Relaxed structures from a DFT study of S at the Σ7 (321)[-111] symmetric tilt grain boundary in bcc Mo

They can include metastable forms and reference structures, such as a clean host or a free molecule. Learned potentials proposed many of the starting structures, and made any amorphous part.

A periodic cell (Mo150S), relaxed in r2SCAN with the first 20 atoms held:
151
Lattice="7.2764 6.8065 0 -6.3669 6.8065 0 0 0 25.7458" pbc="T T T"
Mo -0.894 1.156 0.536
Mo -4.533 7.961 0.536
Mo -1.804 7.962 0.536
Mo 0.925 7.962 0.536
Mo 3.654 7.962 0.536
Mo -1.869 3.673 0.943
Mo 0.859 3.672 0.943
Mo 3.588 3.673 0.943
Mo -0.05 10.479 0.943
Mo 2.678 10.479 0.943
Mo 0.036 1.312 23.963
Mo -3.602 8.119 23.963
Mo -0.873 8.119 23.963
Mo 1.855 8.119 23.963
Mo 4.584 8.119 23.963
Mo -2.767 5.698 24.999
Mo -0.039 5.698 24.999
Mo 2.69 5.698 24.999
Mo 5.419 5.698 24.999
Mo 1.78 12.504 24.999
Mo -5.465 6.004 2.032
Mo -2.735 6.005 2.031
Mo -0.003 6.006 2.03
Mo 2.726 6.005 2.032
Mo 5.454 6.003 2.031
Mo -0.01 1.696 2.879
Mo -3.646 8.503 2.88
Mo -0.915 8.505 2.881
Mo 1.811 8.505 2.886
Mo 4.538 8.502 2.886
Mo -3.64 4.085 3.618
Mo -0.907 4.083 3.614
Mo 1.824 4.084 3.615
Mo -1.813 10.891 3.618
Mo 0.913 10.89 3.624
Mo -4.561 6.521 4.516
Mo -1.831 6.523 4.512
Mo 0.898 6.525 4.513
Mo 3.628 6.522 4.516
Mo 6.354 6.519 4.52
Mo -1.834 2.156 5.343
Mo 0.904 2.158 5.336
Mo -2.727 8.967 5.335
Mo -0.007 8.97 5.352
Mo 2.718 8.965 5.355
Mo -2.73 4.578 6.161
Mo 0.009 4.582 6.152
Mo 2.74 4.583 6.156
Mo -0.904 11.386 6.171
Mo 1.822 11.383 6.174
Mo 0.004 0.211 7.02
Mo -3.635 7.023 7.012
Mo -0.906 7.032 7.015
Mo 1.827 7.035 7.026
Mo 4.544 7.023 7.032
Mo -0.909 2.638 7.833
Mo 1.86 2.637 7.824
Mo -1.81 9.455 7.882
Mo 0.915 9.457 7.907
Mo 3.64 9.457 7.907
Mo -1.821 5.069 8.629
Mo 0.936 5.087 8.628
Mo -4.535 5.056 8.678
Mo 3.66 5.061 8.672
Mo 0.012 11.863 8.683
Mo -5.429 7.494 9.521
Mo -2.71 7.537 9.527
Mo 0.01 7.547 9.54
Mo 5.473 7.528 9.544
Mo 2.738 7.523 9.569
Mo 0.1 3.081 10.173
Mo -2.717 3.105 10.476
Mo 2.792 3.104 10.461
Mo -0.884 9.907 10.523
Mo 1.851 9.904 10.527
Mo 1.808 5.535 11.046
Mo -0.933 5.592 11.012
Mo -3.667 5.536 11.073
Mo 4.528 5.531 11.083
Mo 0.881 12.317 11.082
Mo -0.846 1.129 12.143
Mo -1.769 7.946 12.135
Mo 0.963 7.927 12.135
Mo 3.693 7.938 12.147
Mo -4.484 7.95 12.082
S -0.526 3.576 12.317
Mo 2.692 5.647 13.405
Mo 5.422 5.648 13.415
Mo -2.791 5.68 13.418
Mo 1.786 12.477 13.412
Mo -0.042 5.674 13.463
Mo -2.721 9.935 13.847
Mo -0.002 9.951 13.853
Mo 2.692 9.954 13.87
Mo -1.954 3.135 14.084
Mo 0.986 3.122 14.083
Mo -1.842 7.603 14.94
Mo 0.875 7.615 14.937
Mo -4.558 7.58 14.951
Mo 3.589 7.582 14.951
Mo 6.321 7.59 14.957
Mo -3.673 5.121 15.815
Mo -0.939 5.126 15.84
Mo 1.805 5.113 15.808
Mo 4.526 5.103 15.789
Mo 0.888 11.921 15.787
Mo -0.941 9.531 16.538
Mo 1.78 9.53 16.542
Mo -0.031 2.71 16.581
Mo 2.724 2.709 16.579
Mo 4.491 9.516 16.594
Mo -5.472 7.092 17.447
Mo -2.74 7.092 17.45
Mo -0.012 7.094 17.443
Mo 2.711 7.083 17.441
Mo 5.442 7.083 17.442
Mo -1.833 4.648 18.291
Mo 0.904 4.646 18.283
Mo 3.631 4.647 18.28
Mo -0.01 11.454 18.271
Mo 2.711 11.458 18.28
Mo -0.925 2.229 19.103
Mo 1.808 2.23 19.101
Mo -1.828 9.037 19.097
Mo 0.892 9.037 19.089
Mo 3.618 9.034 19.093
Mo -3.648 6.595 19.949
Mo -0.916 6.594 19.949
Mo 1.81 6.593 19.948
Mo 4.539 6.59 19.946
Mo 0.9 13.4 19.947
Mo -2.735 4.169 20.817
Mo -0.003 4.167 20.82
Mo 2.727 4.167 20.816
Mo -0.912 10.974 20.814
Mo 1.813 10.973 20.815
Mo 0.904 1.758 21.592
Mo -2.734 8.564 21.588
Mo -0.006 8.565 21.588
Mo 2.722 8.563 21.586
Mo 5.45 8.564 21.586
Mo -4.558 6.097 22.451
Mo -1.829 6.097 22.452
Mo 0.9 6.097 22.453
Mo 3.629 6.096 22.451
Mo 6.357 6.096 22.45
Mo -0.921 3.723 23.42
Mo 1.808 3.722 23.424
Mo -1.832 10.529 23.421
Mo 0.897 10.528 23.418
Mo 3.625 10.529 23.421

A periodic cell (Mo150S), relaxed in r2SCAN with the first 20 atoms held:
151
Lattice="7.2764 6.8065 0 -6.3669 6.8065 0 0 0 25.7458" pbc="T T T"
Mo -0.894 1.156 0.536
Mo -4.533 7.961 0.536
Mo -1.804 7.962 0.536
Mo 0.925 7.962 0.536
Mo 3.654 7.962 0.536
Mo -1.869 3.673 0.943
Mo 0.859 3.672 0.943
Mo 3.588 3.673 0.943
Mo -0.05 10.479 0.943
Mo 2.678 10.479 0.943
Mo 0.036 1.312 23.963
Mo -3.602 8.119 23.963
Mo -0.873 8.119 23.963
Mo 1.855 8.119 23.963
Mo 4.584 8.119 23.963
Mo -2.767 5.698 24.999
Mo -0.039 5.698 24.999
Mo 2.69 5.698 24.999
Mo 5.419 5.698 24.999
Mo 1.78 12.504 24.999
Mo -5.468 5.977 2.03
Mo -2.738 5.977 2.03
Mo -0.009 5.978 2.03
Mo 2.72 5.977 2.03
Mo 5.448 5.976 2.03
Mo -0.013 1.65 2.888
Mo -3.648 8.454 2.886
Mo -0.92 8.454 2.888
Mo 1.808 8.456 2.888
Mo 4.535 8.456 2.887
Mo -3.644 4.031 3.616
Mo -0.914 4.032 3.615
Mo 1.817 4.031 3.616
Mo -1.822 10.838 3.618
Mo 0.905 10.837 3.617
Mo -4.57 6.452 4.518
Mo -1.841 6.453 4.517
Mo 0.888 6.452 4.517
Mo 3.617 6.451 4.517
Mo 6.346 6.452 4.518
Mo 0.893 2.078 5.342
Mo -2.745 8.884 5.345
Mo -0.018 8.886 5.348
Mo -1.839 2.078 5.35
Mo 2.706 8.887 5.353
Mo -2.741 4.493 6.166
Mo -0.012 4.489 6.161
Mo 2.718 4.488 6.164
Mo -0.919 11.294 6.166
Mo 1.808 11.295 6.172
Mo -0.015 0.108 7.018
Mo -3.648 6.918 7.018
Mo -0.922 6.919 7.023
Mo 1.8 6.919 7.019
Mo 4.53 6.914 7.015
Mo -0.926 2.529 7.857
Mo 1.812 2.527 7.857
Mo -1.822 9.337 7.862
Mo 0.888 9.34 7.883
Mo 3.619 9.333 7.877
Mo -4.56 4.942 8.682
Mo -1.834 4.945 8.679
Mo 0.895 4.944 8.674
Mo 3.631 4.945 8.671
Mo -0.008 11.748 8.685
Mo -5.448 7.375 9.509
Mo -2.719 7.375 9.533
Mo -0.009 7.391 9.542
Mo 2.707 7.389 9.524
Mo 5.452 7.369 9.518
Mo -2.777 2.978 10.398
Mo -0.029 2.964 10.377
Mo 2.775 2.973 10.378
Mo -0.916 9.792 10.472
Mo 1.789 9.797 10.46
Mo -3.666 5.354 11.136
Mo -0.931 5.367 11.13
Mo 1.793 5.378 11.09
Mo 4.509 5.367 11.099
Mo 0.892 12.178 11.129
Mo -0.931 1.023 11.992
Mo -4.502 7.841 12.02
Mo 3.604 7.824 12
Mo -1.779 7.857 12.084
Mo 0.913 7.857 12.102
Mo 1.085 3.362 12.793
Mo -1.984 3.276 13.007
Mo 5.404 5.764 13.431
Mo -0.054 5.746 13.488
Mo -2.805 5.807 13.48
Mo 2.705 5.772 13.454
Mo 1.757 12.629 13.466
Mo -2.683 9.996 13.694
Mo 0.008 10.031 13.711
Mo 2.672 10.075 13.665
S -0.308 3.399 14.602
Mo 3.652 7.798 14.847
Mo 0.916 7.729 14.919
Mo -4.55 7.814 14.927
Mo -1.829 7.752 14.926
Mo 6.351 7.782 14.891
Mo -3.674 5.241 15.816
Mo 1.838 5.199 15.803
Mo 4.552 5.22 15.771
Mo 0.898 12.021 15.778
Mo -0.977 5.299 15.913
Mo -0.906 9.636 16.509
Mo 1.816 9.637 16.487
Mo 2.769 2.83 16.589
Mo 4.525 9.639 16.555
Mo 0.05 2.804 16.792
Mo -5.438 7.18 17.439
Mo 0.018 7.203 17.441
Mo 2.742 7.173 17.391
Mo 5.467 7.195 17.402
Mo -2.728 7.215 17.453
Mo -1.827 4.741 18.313
Mo 3.665 4.742 18.268
Mo 0.937 4.764 18.308
Mo 0.01 11.545 18.256
Mo 2.729 11.549 18.264
Mo -0.915 2.299 19.139
Mo 1.843 2.306 19.137
Mo -1.802 9.117 19.092
Mo 0.922 9.121 19.067
Mo 3.634 9.119 19.061
Mo -0.904 6.671 19.948
Mo 1.836 6.673 19.936
Mo 4.551 6.665 19.929
Mo 0.913 13.467 19.938
Mo -3.637 6.666 19.953
Mo -2.727 4.219 20.814
Mo 0.015 4.225 20.823
Mo 2.747 4.224 20.816
Mo -0.897 11.029 20.801
Mo 1.827 11.024 20.8
Mo 0.911 1.806 21.599
Mo -2.719 8.613 21.596
Mo 0.007 8.614 21.586
Mo 2.728 8.611 21.584
Mo 5.448 8.611 21.589
Mo -4.552 6.126 22.445
Mo -1.821 6.128 22.448
Mo 0.91 6.13 22.448
Mo 3.64 6.129 22.444
Mo 6.365 6.125 22.442
Mo -0.921 3.74 23.418
Mo 1.812 3.741 23.418
Mo -1.827 10.546 23.415
Mo 0.898 10.545 23.411
Mo 3.626 10.546 23.414

A periodic cell (Mo149S), relaxed in r2SCAN with the first 20 atoms held:
150
Lattice="7.2764 6.8065 0 -6.3669 6.8065 0 0 0 25.7458" pbc="T T T"
Mo -0.894 1.156 0.536
Mo -4.533 7.961 0.536
Mo -1.804 7.962 0.536
Mo 0.925 7.962 0.536
Mo 3.654 7.962 0.536
Mo -1.869 3.673 0.943
Mo 0.859 3.672 0.943
Mo 3.588 3.673 0.943
Mo -0.05 10.479 0.943
Mo 2.678 10.479 0.943
Mo 0.036 1.312 23.963
Mo -3.602 8.119 23.963
Mo -0.873 8.119 23.963
Mo 1.855 8.119 23.963
Mo 4.584 8.119 23.963
Mo -2.767 5.698 24.999
Mo -0.039 5.698 24.999
Mo 2.69 5.698 24.999
Mo 5.419 5.698 24.999
Mo 1.78 12.504 24.999
Mo -5.472 5.993 2.049
Mo -2.743 5.992 2.045
Mo -0.014 5.993 2.05
Mo 2.712 5.992 2.05
Mo 5.442 5.992 2.05
Mo -0.018 1.676 2.905
Mo -3.655 8.484 2.906
Mo -0.927 8.482 2.905
Mo 1.803 8.483 2.906
Mo 4.53 8.483 2.905
Mo -3.645 4.063 3.646
Mo -0.916 4.061 3.644
Mo 1.814 4.061 3.648
Mo -1.826 10.868 3.646
Mo 0.901 10.867 3.647
Mo -4.573 6.492 4.548
Mo -1.842 6.493 4.551
Mo 0.884 6.492 4.553
Mo 3.613 6.493 4.553
Mo 6.34 6.492 4.551
Mo -1.843 2.125 5.388
Mo 0.884 2.126 5.386
Mo -2.753 8.931 5.388
Mo -0.021 8.931 5.386
Mo 2.705 8.93 5.387
Mo -2.741 4.539 6.205
Mo -0.011 4.542 6.212
Mo 2.716 4.541 6.214
Mo -0.928 11.348 6.214
Mo 1.803 11.346 6.206
Mo -0.019 0.175 7.064
Mo -3.656 6.98 7.06
Mo -0.922 6.977 7.068
Mo 1.807 6.977 7.076
Mo 4.529 6.979 7.068
Mo -0.929 2.603 7.937
Mo 1.798 2.605 7.932
Mo -1.831 9.399 7.933
Mo 0.894 9.402 7.932
Mo 3.619 9.402 7.935
Mo -4.555 5.007 8.718
Mo -1.822 5.014 8.725
Mo 0.904 5.008 8.738
Mo 3.606 5.012 8.75
Mo -0.022 11.819 8.733
Mo 0.013 7.445 9.597
Mo -5.464 7.474 9.573
Mo -2.733 7.471 9.568
Mo 2.718 7.457 9.602
Mo 5.451 7.471 9.584
Mo -0.001 3.072 10.547
Mo 2.725 3.054 10.523
Mo -0.909 9.85 10.526
Mo 1.818 9.857 10.533
Mo -2.738 3.046 10.551
Mo 4.511 5.437 11.133
Mo -3.68 5.46 11.113
Mo -0.944 5.47 11.107
Mo 0.869 12.255 11.115
Mo 1.837 5.446 11.326
Mo -0.88 1.106 12.113
Mo -4.525 7.896 12.103
Mo -1.813 7.924 12.134
Mo 0.89 7.943 12.126
Mo 3.647 7.884 12.128
Mo -2.729 5.701 13.42
Mo -0.004 5.695 13.415
Mo 5.455 5.734 13.435
Mo 1.802 12.508 13.423
S 2.918 5.677 13.467
Mo -2.732 10.079 13.674
Mo -1.797 3.159 13.784
Mo 0.884 3.167 13.784
Mo 0.028 10.025 13.805
Mo 2.766 9.986 13.785
Mo 3.629 7.625 14.877
Mo -4.523 7.681 14.885
Mo -1.815 7.672 14.898
Mo 0.882 7.678 14.881
Mo 6.394 7.67 14.92
Mo 1.869 5.16 15.645
Mo -0.89 5.148 15.766
Mo -3.62 5.153 15.756
Mo 4.588 5.153 15.777
Mo 0.94 11.966 15.767
Mo 0.015 2.787 16.492
Mo 2.738 2.787 16.472
Mo -0.898 9.572 16.483
Mo 1.835 9.568 16.493
Mo 4.551 9.567 16.495
Mo -5.422 7.14 17.397
Mo -2.703 7.138 17.393
Mo 0.037 7.123 17.377
Mo 2.753 7.126 17.378
Mo 5.487 7.144 17.401
Mo -1.791 4.694 18.231
Mo 0.938 4.689 18.228
Mo 3.648 4.691 18.22
Mo 0.02 11.497 18.223
Mo 2.756 11.491 18.234
Mo -1.802 9.07 19.042
Mo 0.923 9.07 19.046
Mo -0.895 2.269 19.05
Mo 1.834 2.27 19.05
Mo 3.652 9.072 19.051
Mo -3.621 6.629 19.912
Mo -0.892 6.624 19.906
Mo 1.838 6.628 19.906
Mo 4.564 6.626 19.909
Mo 0.928 13.433 19.912
Mo -2.71 4.193 20.781
Mo 0.018 4.193 20.78
Mo 2.748 4.192 20.772
Mo -0.893 10.998 20.773
Mo 1.836 10.998 20.779
Mo 0.917 1.782 21.566
Mo -2.72 8.586 21.564
Mo 0.008 8.587 21.564
Mo 2.735 8.585 21.563
Mo 5.466 8.585 21.565
Mo -4.544 6.113 22.429
Mo -1.815 6.113 22.428
Mo 0.912 6.111 22.425
Mo 3.641 6.112 22.426
Mo 6.369 6.112 22.427
Mo -0.915 3.732 23.398
Mo 1.813 3.733 23.396
Mo -1.826 10.538 23.397
Mo 0.901 10.539 23.396
Mo 3.631 10.538 23.396

A periodic cell (Mo149S), relaxed in r2SCAN with the first 20 atoms held:
150
Lattice="7.2764 6.8065 0 -6.3669 6.8065 0 0 0 25.7458" pbc="T T T"
Mo -0.894 1.156 0.536
Mo -4.533 7.961 0.536
Mo -1.804 7.962 0.536
Mo 0.925 7.962 0.536
Mo 3.654 7.962 0.536
Mo -1.869 3.673 0.943
Mo 0.859 3.672 0.943
Mo 3.588 3.673 0.943
Mo -0.05 10.479 0.943
Mo 2.678 10.479 0.943
Mo 0.036 1.312 23.963
Mo -3.602 8.119 23.963
Mo -0.873 8.119 23.963
Mo 1.855 8.119 23.963
Mo 4.584 8.119 23.963
Mo -2.767 5.698 24.999
Mo -0.039 5.698 24.999
Mo 2.69 5.698 24.999
Mo 5.419 5.698 24.999
Mo 1.78 12.504 24.999
Mo -0.011 6.016 2.046
Mo -5.47 6.015 2.05
Mo -2.74 6.016 2.05
Mo 2.716 6.016 2.051
Mo 5.445 6.015 2.052
Mo -0.016 1.715 2.901
Mo -3.654 8.522 2.9
Mo -0.925 8.523 2.902
Mo 1.803 8.522 2.903
Mo 4.532 8.521 2.902
Mo -3.64 4.104 3.646
Mo -0.91 4.104 3.643
Mo 1.817 4.104 3.642
Mo -1.82 10.911 3.65
Mo 0.907 10.912 3.654
Mo -4.568 6.549 4.547
Mo 0.893 6.549 4.549
Mo 3.62 6.548 4.548
Mo 6.347 6.547 4.548
Mo -1.837 6.551 4.545
Mo -1.836 2.19 5.385
Mo 0.894 2.193 5.384
Mo -2.743 9.001 5.388
Mo -0.015 8.998 5.393
Mo 2.713 8.996 5.388
Mo -2.732 4.612 6.199
Mo -0.002 4.615 6.203
Mo 2.727 4.613 6.199
Mo -0.924 11.422 6.217
Mo 1.811 11.421 6.214
Mo -0.002 0.267 7.059
Mo -3.639 7.068 7.058
Mo -0.916 7.066 7.062
Mo 1.815 7.059 7.067
Mo 4.539 7.058 7.068
Mo -0.918 2.692 7.926
Mo 1.829 2.71 7.937
Mo 0.912 9.488 7.946
Mo 3.64 9.494 7.941
Mo -1.823 9.511 7.953
Mo -4.529 5.1 8.697
Mo -1.816 5.102 8.704
Mo 0.915 5.093 8.695
Mo 0.033 11.899 8.696
Mo 3.655 5.114 8.771
Mo -5.434 7.605 9.568
Mo -2.711 7.595 9.576
Mo -0.005 7.598 9.58
Mo 2.715 7.604 9.586
Mo 5.46 7.57 9.587
Mo 0.03 3.15 10.549
Mo -2.704 3.138 10.587
Mo 2.738 3.14 10.618
Mo -0.895 9.995 10.623
Mo 1.83 9.958 10.593
S 4.606 5.675 10.933
Mo 0.87 12.409 11.043
Mo -3.675 5.564 11.066
Mo -0.931 5.573 11.07
Mo 1.775 5.581 11.056
Mo -4.48 7.935 12.138
Mo -1.767 7.934 12.143
Mo 0.967 7.938 12.149
Mo 3.74 7.899 12.109
Mo -0.789 1.172 12.168
Mo 5.407 5.514 13.209
Mo 2.692 5.545 13.345
Mo -2.731 5.583 13.373
Mo -0.006 5.588 13.384
Mo 1.792 12.384 13.353
Mo -1.783 3.084 13.841
Mo 0.04 9.894 13.82
Mo 2.775 9.891 13.811
Mo 0.927 3.077 13.852
Mo -2.718 9.876 13.882
Mo -4.562 7.532 14.902
Mo -1.814 7.549 14.909
Mo 0.921 7.548 14.91
Mo 3.637 7.537 14.864
Mo 6.338 7.518 14.875
Mo -3.637 5.07 15.745
Mo 1.835 5.073 15.738
Mo 4.562 5.062 15.698
Mo 0.89 11.875 15.712
Mo -0.903 5.068 15.756
Mo -0.007 2.676 16.5
Mo 2.724 2.679 16.504
Mo -0.912 9.489 16.503
Mo 1.816 9.484 16.493
Mo 4.541 9.48 16.489
Mo 2.75 7.046 17.386
Mo 5.465 7.047 17.375
Mo -5.451 7.053 17.387
Mo -2.716 7.054 17.4
Mo 0.017 7.053 17.401
Mo -1.809 4.616 18.233
Mo 0.923 4.617 18.236
Mo 3.651 4.618 18.23
Mo 0.008 11.426 18.223
Mo 2.735 11.425 18.222
Mo -0.908 2.201 19.049
Mo 3.642 9.009 19.049
Mo 1.82 2.201 19.052
Mo -1.815 9.01 19.054
Mo 0.916 9.01 19.051
Mo -3.633 6.572 19.91
Mo -0.902 6.573 19.913
Mo 1.829 6.573 19.909
Mo 4.557 6.572 19.908
Mo 0.915 13.378 19.907
Mo -2.72 4.15 20.781
Mo 0.011 4.15 20.782
Mo 2.74 4.151 20.781
Mo -0.898 10.957 20.779
Mo 1.829 10.957 20.78
Mo 0.912 1.742 21.563
Mo 5.46 8.549 21.563
Mo -2.725 8.551 21.566
Mo 0.004 8.55 21.565
Mo 2.731 8.55 21.565
Mo -4.551 6.09 22.43
Mo -1.821 6.089 22.432
Mo 0.908 6.089 22.432
Mo 3.637 6.089 22.43
Mo 6.364 6.088 22.431
Mo -0.918 3.719 23.401
Mo 1.81 3.72 23.402
Mo -1.828 10.526 23.401
Mo 0.901 10.525 23.4
Mo 3.63 10.525 23.4

A periodic cell (Mo150S), relaxed in r2SCAN with the first 20 atoms held:
151
Lattice="7.2764 6.8065 0 -6.3669 6.8065 0 0 0 25.7458" pbc="T T T"
Mo -0.894 1.156 0.536
Mo -4.533 7.961 0.536
Mo -1.804 7.962 0.536
Mo 0.925 7.962 0.536
Mo 3.654 7.962 0.536
Mo -1.869 3.673 0.943
Mo 0.859 3.672 0.943
Mo 3.588 3.673 0.943
Mo -0.05 10.479 0.943
Mo 2.678 10.479 0.943
Mo 0.036 1.312 23.963
Mo -3.602 8.119 23.963
Mo -0.873 8.119 23.963
Mo 1.855 8.119 23.963
Mo 4.584 8.119 23.963
Mo -2.767 5.698 24.999
Mo -0.039 5.698 24.999
Mo 2.69 5.698 24.999
Mo 5.419 5.698 24.999
Mo 1.78 12.504 24.999
Mo -5.464 6.024 2.037
Mo -2.736 6.023 2.035
Mo -0.004 6.026 2.031
Mo 2.724 6.028 2.032
Mo 5.452 6.025 2.035
Mo -0.018 1.73 2.881
Mo -3.647 8.534 2.875
Mo -0.915 8.538 2.876
Mo 1.812 8.541 2.882
Mo 4.538 8.54 2.88
Mo -3.636 4.121 3.63
Mo -0.913 4.122 3.621
Mo 1.825 4.126 3.613
Mo -1.81 10.928 3.615
Mo 0.915 10.928 3.626
Mo -4.559 6.571 4.521
Mo -1.83 6.572 4.518
Mo 0.896 6.576 4.518
Mo 3.632 6.581 4.521
Mo 6.35 6.575 4.524
Mo 0.893 2.208 5.312
Mo -2.724 9.024 5.325
Mo -1.829 2.227 5.372
Mo 0.002 9.025 5.35
Mo 2.734 9.027 5.359
Mo 2.747 4.661 6.136
Mo -0.004 4.646 6.154
Mo -2.728 4.655 6.181
Mo -0.889 11.457 6.16
Mo 1.829 11.46 6.176
Mo 0 0.307 7.036
Mo -3.625 7.094 7.027
Mo -0.914 7.108 7.026
Mo 1.821 7.095 7.023
Mo 4.546 7.084 7.05
Mo 1.854 2.715 7.713
Mo -0.93 2.738 7.893
Mo -1.767 9.541 7.856
Mo 0.943 9.532 7.876
Mo 3.642 9.538 7.918
Mo 3.662 5.13 8.635
Mo 0.879 5.155 8.612
Mo -4.536 5.154 8.671
Mo -1.825 5.158 8.673
Mo 0.029 11.967 8.66
Mo 0.017 7.633 9.532
Mo 2.743 7.62 9.545
Mo 0.869 0.846 9.555
Mo -2.736 7.735 9.575
Mo 5.486 7.69 9.591
S 1.777 3.168 9.985
Mo -0.724 9.988 10.464
Mo 1.883 9.994 10.548
Mo -2.728 3.211 10.646
Mo 1.776 5.586 11.009
Mo -3.684 5.691 11.04
Mo -0.981 5.716 11.038
Mo 4.539 5.658 10.997
Mo 0.892 12.424 11.04
Mo -0.167 3.282 11.23
Mo 3.316 3.37 11.687
Mo 0.995 7.932 12.124
Mo -0.936 1.04 12.239
Mo -1.674 7.934 12.196
Mo 3.646 7.926 12.157
Mo -4.495 7.898 12.277
Mo -2.743 5.473 13.355
Mo -0.014 5.479 13.362
Mo 5.392 5.466 13.371
Mo 2.686 5.6 13.394
Mo 1.796 12.329 13.371
Mo -1.834 3.037 13.937
Mo -0.053 9.851 13.92
Mo 2.709 9.854 13.907
Mo 0.891 3.051 14
Mo -2.811 9.849 14.217
Mo -1.861 7.457 14.949
Mo 0.853 7.517 14.917
Mo 3.617 7.507 14.936
Mo -4.578 7.464 14.977
Mo 6.346 7.485 14.955
Mo -3.661 5.022 15.778
Mo -0.932 5.031 15.787
Mo 4.525 5.05 15.813
Mo 1.783 5.058 15.816
Mo 0.882 11.826 15.776
Mo 1.787 9.439 16.538
Mo 4.516 9.438 16.548
Mo -0.03 2.637 16.568
Mo 2.698 2.63 16.625
Mo -0.919 9.438 16.593
Mo -2.735 7.009 17.449
Mo -0.013 7.023 17.438
Mo 2.711 7.026 17.434
Mo 5.45 7.017 17.44
Mo -5.468 7.005 17.451
Mo -1.829 4.582 18.273
Mo 0.896 4.59 18.285
Mo 3.632 4.591 18.29
Mo -0.003 11.39 18.277
Mo 2.722 11.389 18.267
Mo -0.927 2.173 19.093
Mo 1.802 2.173 19.106
Mo -1.828 8.98 19.108
Mo 0.901 8.982 19.096
Mo 3.621 8.98 19.086
Mo -3.644 6.541 19.949
Mo -0.916 6.547 19.946
Mo 1.809 6.548 19.946
Mo 4.539 6.548 19.945
Mo 0.902 13.35 19.948
Mo -2.733 4.131 20.814
Mo -0.006 4.132 20.82
Mo 2.725 4.132 20.822
Mo -0.911 10.938 20.819
Mo 1.816 10.936 20.817
Mo 0.903 1.724 21.586
Mo -2.734 8.533 21.59
Mo -0.003 8.531 21.588
Mo 2.724 8.532 21.586
Mo 5.45 8.532 21.583
Mo -4.558 6.074 22.454
Mo -1.831 6.074 22.455
Mo 0.898 6.076 22.454
Mo 3.628 6.076 22.454
Mo 6.356 6.075 22.454
Mo -0.921 3.711 23.422
Mo 1.808 3.712 23.427
Mo -1.829 10.518 23.427
Mo 0.899 10.518 23.425
Mo 3.626 10.517 23.424
